Relaxed structures: Pm-3m KTaO3(110) on Cmc21 Sr2Nb2O7(010)

1 cell of KTaO3(110) on 1 of Sr2Nb2O7(010), with [001] along [100]; the film is strained by +1.5% and −0.5% in the plane and −0.4% along its normal. The learned potential PET-MAD placed the film on the substrate, for up to three pairs of terminations. DFT then relaxed up to 6 Å on each side of the interface, with the rest of the substrate held and the rest of the film rigid, and the same atoms of each slab alone.

The interface (7 K, 8 Nb, 49 O, 8 Sr and 7 Ta atoms), relaxed in r2SCAN+rVV10:
79
Lattice="3.9609 0 0 0 5.7132 0 0 0 60.48" pbc="T T F"
O 0.002 1.044 7.216
O 0.003 3.892 7.594
Sr 1.982 2.408 7.905
Nb 0.004 5.456 8.488
O 1.982 5.666 8.87
O 0.002 1.749 9.897
O 0.002 4.607 10.442
Nb 0.012 2.877 11.352
Sr 1.985 0.021 11.504
O 1.982 2.993 11.586
O 0 1.424 12.693
O 0 4.28 13.109
O 1.98 0.142 14.204
Sr 1.98 2.875 14.279
Nb 0 0.006 14.455
O 0 1.74 15.373
O 0 4.558 15.876
O 1.98 2.883 16.928
Nb 0 2.689 17.23
O 0 1.18 18.242
Sr 1.98 5.352 18.399
O 0 3.9 18.644
O 1.98 1.043 20.485
Sr 0 2.495 20.73
O 1.98 4.036 20.886
Nb 1.98 5.546 21.898
O 0 0.026 22.2
O 1.98 1.701 23.253
O 1.98 4.597 23.755
Nb 1.98 2.863 24.673
Sr 0 0.018 24.85
O 0 2.998 24.924
O 1.98 1.424 26.019
O 1.98 4.28 26.435
O 0 0.134 27.536
Sr 0 2.878 27.603
Nb 1.981 0.019 27.777
O 1.98 1.75 28.671
O 1.98 4.596 29.23
O 3.96 2.871 30.238
Nb 1.98 2.666 30.587
Sr 3.96 5.323 31.367
O 1.979 1.099 31.478
O 1.98 3.845 31.995
O 3.957 0.229 33.722
K 1.978 2.044 34.133
O 1.976 4.785 35.268
Ta 3.957 5.057 35.309
O 3.957 3.296 36.324
O 3.957 0.623 36.629
Ta 3.957 2.216 37.908
O 1.976 2.16 37.971
K 1.976 5.044 37.99
O 3.956 0.74 39.336
O 3.956 3.633 39.269
K 1.976 2.203 40.72
O 1.976 5.059 40.72
Ta 3.956 5.059 40.72
O 3.956 0.775 42.123
O 3.956 3.631 42.123
O 1.976 2.203 43.525
Ta 3.956 2.203 43.525
K 1.976 5.059 43.525
O 3.956 0.775 44.928
O 3.956 3.631 44.928
K 1.976 2.203 46.33
O 1.976 5.059 46.33
Ta 3.956 5.059 46.33
O 3.956 0.775 47.733
O 3.956 3.631 47.733
O 1.976 2.183 49.107
Ta 3.95 2.259 49.141
K 1.975 5.063 49.094
O 3.956 0.664 50.443
O 3.958 3.382 50.687
Ta 3.952 5.165 51.828
O 1.976 4.816 51.911
K 1.974 2.135 52.443
O 3.956 0.525 53.257

The strained slab of Pm-3m KTaO3(110) alone (7 K, 21 O and 7 Ta atoms), relaxed in r2SCAN+rVV10:
35
Lattice="3.9609 0 0 0 5.7132 0 0 0 33.6" pbc="T T F"
O 3.954 0.454 7.079
K 1.973 2.064 7.876
O 1.973 4.749 8.428
Ta 3.953 5.105 8.514
O 3.954 3.299 9.611
O 3.953 0.599 9.905
O 1.973 2.136 11.22
Ta 3.95 2.212 11.181
K 1.972 5.021 11.237
O 3.954 3.617 12.544
O 3.954 0.726 12.608
K 1.973 2.194 13.992
O 1.973 5.051 13.992
Ta 3.954 5.051 13.992
O 3.954 0.766 15.395
O 3.954 3.622 15.395
O 1.973 2.194 16.797
Ta 3.954 2.194 16.797
K 1.973 5.051 16.797
O 3.954 0.766 18.2
O 3.954 3.622 18.2
K 1.973 2.194 19.602
O 1.973 5.051 19.602
Ta 3.954 5.051 19.602
O 3.954 0.766 21.005
O 3.954 3.622 21.005
O 1.973 2.175 22.379
Ta 3.947 2.25 22.413
K 1.972 5.054 22.366
O 3.953 0.655 23.715
O 3.955 3.373 23.959
Ta 3.95 5.156 25.1
O 1.974 4.807 25.183
K 1.971 2.126 25.715
O 3.954 0.516 26.529
